Relaxed structures: MoN on CdSe(000-1)

The contact is strained to fit the semiconductor's face, in one or more orientations, and the learned potential PET-MAD chose the terminations. DFT then relaxed each cell, with the semiconductor's middle held.

A periodic cell with two interfaces (Cd28Mo48N54Se28), relaxed in r2SCAN:
158
Lattice="8.6923 0 0 4.3461 7.5277 0 5.2033 0.5131 41.1247" pbc="T T T"
Cd 2.173 1.255 1.332
Cd 6.519 1.255 1.332
Cd 4.346 5.019 1.332
Cd 8.692 5.019 1.332
Se 6.519 3.764 2.212
Se 10.865 3.764 2.212
Se 8.692 7.528 2.212
Se 13.038 7.528 2.212
Cd 6.519 3.764 4.877
Cd 10.865 3.764 4.877
Cd 8.692 7.528 4.877
Cd 13.038 7.528 4.877
Se 2.173 1.255 5.757
Se 6.519 1.255 5.757
Se 4.346 5.018 5.757
Se 8.692 5.018 5.757
Cd 2.709 1.468 8.316
Cd 6.395 1.263 8.437
Cd 4.605 4.887 8.403
Cd 8.456 5.064 8.401
Se 10.816 3.977 9.303
Se 6.566 3.652 9.494
Se 12.678 7.255 9.532
Se 8.706 7.453 9.514
Cd 9.589 1.818 10.73
Mo 11.139 5.912 11.41
N 8.217 2.539 12.304
N 9.632 5.033 12.291
N 12.523 5.005 12.297
N 11.03 2.435 12.433
N 11.102 7.608 12.357
N 5.332 2.503 12.58
N 6.731 5.002 12.733
N 8.221 7.571 12.78
N 13.951 7.551 12.774
Mo 6.753 6.708 13.415
Mo 6.873 1.719 13.496
Mo 3.801 1.938 13.614
Mo 8.339 4.098 13.552
Mo 11.06 4.151 13.562
Mo 5.111 4.165 13.664
Mo 9.803 6.612 13.658
Mo 12.376 6.635 13.723
Mo 9.532 1.867 13.771
N 6.683 3.367 15.118
N 5.241 0.878 15.21
N 8.096 0.862 15.164
N 11.036 0.933 15.202
N 3.781 3.395 15.207
N 9.596 3.444 15.223
N 8.167 5.928 15.185
N 13.906 5.907 15.198
N 11.04 5.923 15.286
Mo 6.688 6.756 16.447
Mo 3.801 1.722 16.495
Mo 6.673 1.729 16.479
Mo 9.581 1.74 16.502
Mo 5.251 4.239 16.483
Mo 11.031 4.245 16.531
Mo 8.134 4.254 16.461
Mo 9.577 6.769 16.522
Mo 12.478 6.764 16.543
N 8.14 0.93 17.838
N 11.04 0.881 17.827
N 6.706 3.428 17.804
N 12.514 3.415 17.841
N 8.121 5.931 17.818
N 13.97 5.925 17.828
N 5.246 0.916 17.861
N 9.569 3.413 17.851
N 11.035 5.942 17.879
Mo 11.07 2.509 19.317
Mo 5.185 2.591 19.331
Mo 8.064 2.579 19.315
Mo 6.702 5.077 19.308
Mo 12.47 5.074 19.321
Mo 9.513 5.173 19.324
Mo 8.092 7.577 19.318
Mo 11.029 7.572 19.347
Mo 13.921 7.599 19.323
N 3.764 1.726 20.804
N 6.646 1.723 20.824
N 9.544 1.696 20.776
N 5.212 4.249 20.811
N 11.021 4.246 20.759
N 8.08 4.251 20.795
N 6.646 6.73 20.807
N 9.551 6.74 20.829
N 12.451 6.735 20.821
Mo 8.104 0.895 22.15
Mo 11.004 0.898 22.145
Mo 9.562 3.399 22.052
Mo 12.451 3.406 22.145
Mo 5.207 0.901 22.171
Mo 6.661 3.404 22.154
Mo 8.111 5.915 22.176
Mo 11.004 5.907 22.171
Mo 13.904 5.915 22.163
N 6.667 1.737 23.444
N 12.446 1.739 23.429
N 9.559 1.765 23.426
N 8.141 4.209 23.429
N 10.979 4.201 23.418
N 13.905 4.225 23.45
N 9.563 6.759 23.481
N 12.437 6.766 23.453
N 15.386 6.776 23.462
Mo 9.535 3.353 24.859
Mo 7.936 0.998 25.007
Mo 11.174 1.028 25.004
Mo 6.691 3.275 25.014
Mo 12.431 3.282 25.003
Mo 13.878 5.963 25.023
Mo 8.293 5.938 25.058
Mo 10.83 5.955 25.084
Mo 5.231 0.813 25.163
N 13.921 7.619 25.852
N 6.718 5.123 26.034
N 12.383 5.124 26.065
N 5.22 2.517 26.338
N 8.145 2.568 26.299
N 10.965 2.59 26.292
N 8.068 7.543 26.286
N 11.044 7.535 26.327
N 9.553 4.983 26.355
Mo 13.905 4.343 27.034
Mo 9.559 3.34 27.417
Cd 11.832 7.025 28.293
Cd 15.953 7.044 28.251
Cd 5.218 2.338 29.034
Se 7.239 4.233 28.988
Se 11.867 4.23 28.992
Se 9.549 0.947 29.093
Se 9.533 7.437 29.624
Cd 9.561 0.634 31.724
Cd 7.294 4.305 31.706
Cd 11.817 4.299 31.708
Cd 9.56 7.907 32.228
Se 7.372 1.813 32.712
Se 11.743 1.81 32.715
Se 9.554 5.316 32.731
Se 13.9 5.642 32.658
Cd 7.376 1.768 35.368
Cd 11.723 1.768 35.368
Cd 9.549 5.532 35.368
Cd 13.896 5.532 35.368
Se 5.203 0.513 36.248
Se 9.549 0.513 36.248
Se 7.376 4.277 36.248
Se 11.723 4.277 36.248
Cd 5.203 0.513 38.913
Cd 9.549 0.513 38.913
Cd 7.376 4.277 38.913
Cd 11.723 4.277 38.913
Se 7.376 1.768 39.792
Se 11.723 1.768 39.792
Se 9.549 5.532 39.792
Se 13.896 5.532 39.792

A periodic cell with two interfaces (Cd23Mo37N42Se21), relaxed in r2SCAN:
123
Lattice="6.5192 3.7639 0 -6.5192 3.7639 0 -3.7702 -0.6387 42.1961" pbc="T T T"
Cd -2.173 1.255 1.332
Cd -4.346 5.018 1.332
Cd 0 5.019 1.332
Se -6.519 3.764 2.212
Se -2.173 3.764 2.212
Se 2.173 3.764 2.212
Cd -6.519 3.764 4.877
Cd -2.173 3.764 4.877
Cd 2.173 3.764 4.877
Se -2.173 1.255 5.757
Se -4.346 5.018 5.757
Se 0 5.019 5.757
Cd -2.219 1.341 8.366
Cd -4.309 5.109 8.387
Cd 0.042 5.07 8.464
Se -2.177 3.774 9.431
Se -6.645 3.788 9.515
Se 2.287 3.77 9.56
Cd 0.1 2.467 11.059
Cd -4.213 3.517 11.263
Mo 4.26 3.719 11.637
N -1.962 1.497 12.703
N 2.787 3.173 12.741
N -1.071 6.423 12.719
N 0.88 1.025 12.804
N -0.056 3.705 12.822
N -4.715 2.126 12.871
N -2.888 4.25 13.066
Mo -6.047 3.121 14.02
Mo 1.48 4.257 14.023
Mo -1.218 4.795 13.976
Mo -4.197 5.454 14.032
Mo -0.367 2.06 14.1
Mo -3.098 2.519 14.092
Mo 4.272 3.716 14.216
N 1.183 2.622 15.635
N -1.598 3.187 15.618
N -4.406 3.706 15.599
N 0.276 5.319 15.602
N -0.691 0.478 15.678
N -3.448 0.999 15.671
N -2.519 5.899 15.68
Mo -3.149 2.642 16.94
Mo -5.944 3.167 16.944
Mo 1.499 4.245 16.935
Mo -1.291 4.792 16.936
Mo -4.087 5.318 16.947
Mo -0.366 2.095 16.959
Mo 4.301 3.714 17.028
N -0.663 0.492 18.337
N -3.487 1.053 18.325
N 1.187 2.641 18.314
N -1.605 3.178 18.304
N -4.41 3.702 18.312
N 0.244 5.32 18.301
N -2.565 5.849 18.342
Mo -1.927 1.582 19.828
Mo -4.69 2.027 19.805
Mo 2.726 3.251 19.838
Mo -0.054 3.672 19.796
Mo -2.835 4.197 19.812
Mo -5.661 4.869 19.831
Mo -0.992 6.447 19.834
N -2.205 -0.015 21.334
N -0.333 2.129 21.328
N -3.139 2.651 21.335
N -5.928 3.208 21.311
N 1.51 4.272 21.334
N -1.276 4.815 21.331
N -4.051 5.36 21.312
Mo -0.655 0.522 22.678
Mo -3.478 1.056 22.697
Mo 1.203 2.646 22.691
Mo -1.598 3.202 22.697
Mo -4.392 3.733 22.668
Mo 0.252 5.361 22.673
Mo -2.517 5.902 22.685
N -2.221 0 24.007
N -0.348 2.131 23.974
N -3.144 2.662 23.98
N -5.95 3.203 23.999
N 1.481 4.282 24.009
N -1.303 4.821 23.978
N -4.071 5.334 24.004
Mo -0.78 0.674 25.539
Mo -4.228 3.746 25.531
Mo 0.212 5.186 25.542
Mo -3.349 1.163 25.627
Mo 1.043 2.741 25.623
Mo -2.483 5.729 25.628
Mo -1.609 3.211 25.859
N 2.756 3.201 26.459
N -4.699 2.067 26.786
N -7.549 2.696 26.758
N -5.595 4.858 26.764
N -1.896 1.562 26.997
N -0.042 3.78 27.003
N -2.897 4.276 26.993
Mo -5.949 3.213 27.617
Cd -2.071 0.937 29.044
Cd 0.509 3.987 29.079
Cd -3.336 4.531 29.091
Se -5.894 3.089 30.092
Se 2.731 3.116 30.195
Se -1.576 3.122 30.444
Cd 2.743 3.161 32.84
Cd -5.95 3.155 32.869
Cd -1.61 3.157 33.046
Se -1.6 0.606 33.778
Se -3.815 4.43 33.778
Se 0.6 4.431 33.779
Cd -1.597 0.616 36.44
Cd -3.77 4.38 36.44
Cd 0.576 4.38 36.44
Se -5.943 3.125 37.319
Se -1.597 3.125 37.319
Se 2.749 3.125 37.319
Cd -5.943 3.125 39.984
Cd -1.597 3.125 39.984
Cd 2.749 3.125 39.984
Se -1.597 0.616 40.864
Se -3.77 4.38 40.864
Se 0.576 4.38 40.864
